Relaxed surfaces of MnO (P63/mmc)

Miller indices refer to the conventional cell with roughly a = 3.6 Å, c = 4.5 Å. A slab's termination, or an adsorbate's site, needn't be the most stable one. Unless it was free, the lattice is the bulk crystal's, which may come from another functional.

A (0001) slab with O added as an adsorbate (Mn16O17), relaxed in r2SCAN+U with the first 8 atoms held:
33
Lattice="3.682 6.1623 0 -3.682 6.1623 0 0 0 21.0029" pbc="T T F"
O -0.002 2.07 5.908
Mn -0.004 4.15 5.941
O -1.845 5.151 5.909
O 1.838 5.151 5.91
Mn -1.842 7.232 5.941
Mn 1.841 7.233 5.941
O -0.002 8.232 5.908
Mn -0.003 10.312 5.941
Mn -0.001 2.004 8.077
O 0.002 4.095 8.132
Mn 1.867 5.049 8.149
Mn -1.874 5.054 8.149
Mn -0.004 8.19 8.099
O 0 10.243 8.128
O -1.827 7.139 8.161
O 1.831 7.134 8.171
O -0.008 1.928 10.202
Mn -0.006 4.03 10.337
Mn -1.817 7.145 10.291
Mn 1.818 7.148 10.282
O -0.002 8.069 10.269
O -1.865 5.088 10.401
O 1.854 5.084 10.42
Mn 0.004 10.161 10.596
O 1.862 7.235 12.316
O -1.865 7.256 12.328
Mn -0.003 1.858 12.44
O -0.005 3.819 12.425
O 0.078 9.871 12.642
Mn -1.631 5.076 12.683
Mn 1.557 5.119 12.664
Mn 0.002 7.82 12.742
O -0.019 6.153 13.537

A (0001) slab with O added as an adsorbate (Mn16O17, net moment 2 μB), relaxed in r2SCAN+U with the first 8 atoms held:
33
Lattice="3.682 6.1623 0 -3.682 6.1623 0 0 0 21.0029" pbc="T T F"
O -0.002 2.07 5.908
Mn -0.004 4.15 5.941
O -1.845 5.151 5.909
O 1.838 5.151 5.91
Mn -1.842 7.232 5.941
Mn 1.841 7.233 5.941
O -0.002 8.232 5.908
Mn -0.003 10.312 5.941
Mn 0.002 1.997 8.122
O 0.022 4.085 8.145
Mn -1.844 5.079 8.123
Mn 1.838 5.077 8.103
O -1.838 7.158 8.122
Mn -0.005 8.159 8.122
O -0.019 10.247 8.146
O 1.845 7.135 8.158
O -0.004 1.951 10.33
O -1.846 5.05 10.329
O -0.003 8.112 10.331
Mn -0.005 4.034 10.386
Mn -1.84 7.116 10.384
Mn 1.842 7.117 10.374
Mn 0.004 10.195 10.386
O 1.837 5.043 10.549
O 0.008 3.969 12.526
O 1.846 7.059 12.489
O 0 10.13 12.524
Mn 0.013 1.89 12.568
Mn -1.845 4.967 12.578
Mn 1.835 4.997 12.639
O -1.838 7.043 12.57
Mn -0.017 8.053 12.569
O 1.835 5.156 14.332

A (0001) slab with O added as an adsorbate (Mn16O17), relaxed in r2SCAN+U with the first 8 atoms held:
33
Lattice="3.682 6.1623 0 -3.682 6.1623 0 0 0 21.0029" pbc="T T F"
O -0.002 2.07 5.908
Mn -0.004 4.15 5.941
O -1.845 5.151 5.909
O 1.838 5.151 5.91
Mn -1.842 7.232 5.941
Mn 1.841 7.233 5.941
O -0.002 8.232 5.908
Mn -0.003 10.312 5.941
Mn -0.022 2.008 8.099
Mn -1.871 5.075 8.081
O -1.855 7.132 8.127
O 1.835 7.166 8.12
Mn 0.002 8.197 8.131
O 0.022 10.278 8.146
O -0.017 4.13 8.163
Mn 1.887 5.094 8.169
O -0.001 1.959 10.276
Mn 0.025 4.032 10.323
Mn -1.859 7.149 10.298
O -0.034 8.098 10.278
O 1.859 5.065 10.444
Mn 1.804 7.146 10.383
O -1.865 5.051 10.701
Mn -0.013 10.121 10.678
Mn -0.018 1.914 12.493
O -0.052 3.908 12.451
O -1.896 7.171 12.529
O 1.835 7.38 12.505
Mn -1.235 5.355 12.559
Mn 1.761 5.027 12.747
O -0.387 9.753 12.713
Mn -0.038 7.847 12.872
O 0.049 6.115 13.642
